Relaxed surfaces of InMg2SbTe2 (Pmn21)

Miller indices refer to the conventional cell with roughly a = 4.6 Å, b = 13.7 Å, c = 6.5 Å. A slab's termination, or an adsorbate's site, needn't be the most stable one. Unless it was free, the lattice is the bulk crystal's, which may come from another functional.

A (010) slab (2 In, 4 Mg, 2 Sb and 4 Te atoms), relaxed in r2SCAN+rVV10 with the first 4 atoms held:
12
Lattice="4.5706 0 0 0 6.4768 0 0 0 25.8883" pbc="T T F"
Te 2.285 4.845 11.886
Mg 0 6.464 11.912
Mg 2.285 3.181 14.139
Te 0 1.582 14.205
Sb 2.285 4.791 6.957
In 0 6.16 7.834
In 2.285 3.317 9.363
Sb 0 1.723 9.718
Te 2.285 4.849 16.389
Mg 0 6.469 16.542
Mg 2.285 2.756 18.176
Te 0 1.46 18.883

A (010) slab (2 In, 4 Mg, 2 Sb and 4 Te atoms), relaxed in r2SCAN+rVV10:
12
Lattice="4.5706 0 0 0 6.4768 0 0 0 25.8946" pbc="T T F"
Te 2.285 4.815 7.007
Mg 0 6.067 7.797
Mg 2.285 3.341 9.341
Te 0 1.725 9.549
Sb 2.285 4.994 11.64
In 0 0.121 11.993
In 2.285 3.359 13.901
Sb 0 1.756 14.254
Te 2.285 4.963 16.346
Mg 0 0.103 16.553
Mg 2.285 2.829 18.098
Te 0 1.577 18.888

A (100) slab (6 In, 12 Mg, 6 Sb and 12 Te atoms), relaxed in r2SCAN+rVV10:
36
Lattice="6.4768 0 0 0 13.749 0 0 0 25.7665" pbc="T T F"
Sb 1.872 1.144 6.775
Te 1.605 5.732 7.006
Te 1.596 10.311 7.02
Mg 0.411 3.343 7.665
Mg 0.306 8 7.747
In 0.391 12.778 7.739
In 3.134 1.05 9.3
Mg 3.079 5.691 9.327
Mg 3.111 10.264 9.353
Te 4.766 3.442 9.468
Te 4.698 7.971 9.529
Sb 4.771 12.516 9.532
Sb 1.595 1.255 11.671
Te 1.493 5.769 11.668
Te 1.511 10.283 11.691
Mg 6.356 3.476 11.793
Mg 6.315 8.028 11.817
In 6.428 12.739 11.807
Mg 3.077 5.721 13.95
In 3.19 1.01 13.959
Mg 3.118 10.273 13.974
Te 4.75 3.466 14.075
Te 4.731 7.98 14.098
Sb 4.833 12.494 14.095
Sb 1.532 1.233 16.234
Te 1.46 5.778 16.238
Te 1.528 10.307 16.298
Mg 6.35 3.485 16.414
Mg 6.318 8.058 16.44
In 6.372 12.699 16.467
In 3.63 0.971 18.028
Mg 3.545 5.749 18.019
Mg 3.65 10.406 18.101
Te 4.835 3.438 18.746
Te 4.843 8.017 18.76
Sb 5.111 12.605 18.991

A (132) slab (10 In, 20 Mg, 10 Sb and 20 Te atoms), relaxed in r2SCAN+rVV10 with the first 12 atoms held:
60
Lattice="11.2032 0 0 -0.015 15.8705 0 0 0 23.6528" pbc="T T F"
Mg 3.689 8.27 11.749
Te 8.366 10.881 11.748
Sb 0.967 0.203 11.79
In 0.023 2.831 11.767
Te 4.651 5.641 11.8
Mg 7.452 5.663 11.813
Te 0.9 8.32 11.797
Mg 11.155 10.946 11.767
Te 4.643 13.539 11.779
Mg 7.444 13.517 11.766
In 3.76 0.426 11.905
Sb 8.433 3.042 11.902
Sb 4.51 5.45 6.897
Sb 8.319 2.722 6.981
Te 0.825 8.166 7.049
Te 8.262 10.816 7.042
Te 4.484 13.411 7.026
Te 0.81 0.273 7.061
In 7.121 5.152 7.704
Mg 3.468 7.887 7.725
Mg 10.888 10.538 7.698
Mg 7.106 13.19 7.697
Mg 3.454 15.829 7.73
In 10.947 2.738 7.877
In 3.815 4.246 9.345
Mg 0.001 7.043 9.431
Mg 7.423 9.624 9.39
Mg 3.691 12.27 9.42
Mg 11.177 14.879 9.421
Sb 4.727 1.602 9.54
Te 8.38 6.973 9.51
Te 4.633 9.634 9.513
Te 0.893 12.243 9.478
Te 8.374 14.866 9.481
In 7.529 1.772 9.561
Sb 1.01 4.426 9.65
Te 4.66 9.621 13.992
Te 0.975 12.252 14.015
Sb 8.511 14.829 13.985
In 7.489 1.551 14.127
Te 0.938 4.32 14.086
Mg 0.003 6.979 14.125
Te 8.407 7.002 14.065
Mg 7.449 9.632 14.117
Sb 4.689 1.694 14.22
Mg 3.745 4.338 14.175
Mg 3.793 12.293 14.208
In 0.113 15.034 14.302
Mg 7.201 5.231 15.796
Mg 3.475 7.943 15.812
Mg 10.95 10.574 15.804
In 7.105 13.319 15.817
Mg 11.043 2.517 15.898
In 3.494 15.721 15.967
Te 8.365 2.861 16.507
Te 4.598 5.568 16.506
Te 0.843 8.174 16.477
Te 8.307 10.835 16.473
Sb 0.864 0.103 16.813
Sb 4.536 13.272 16.762
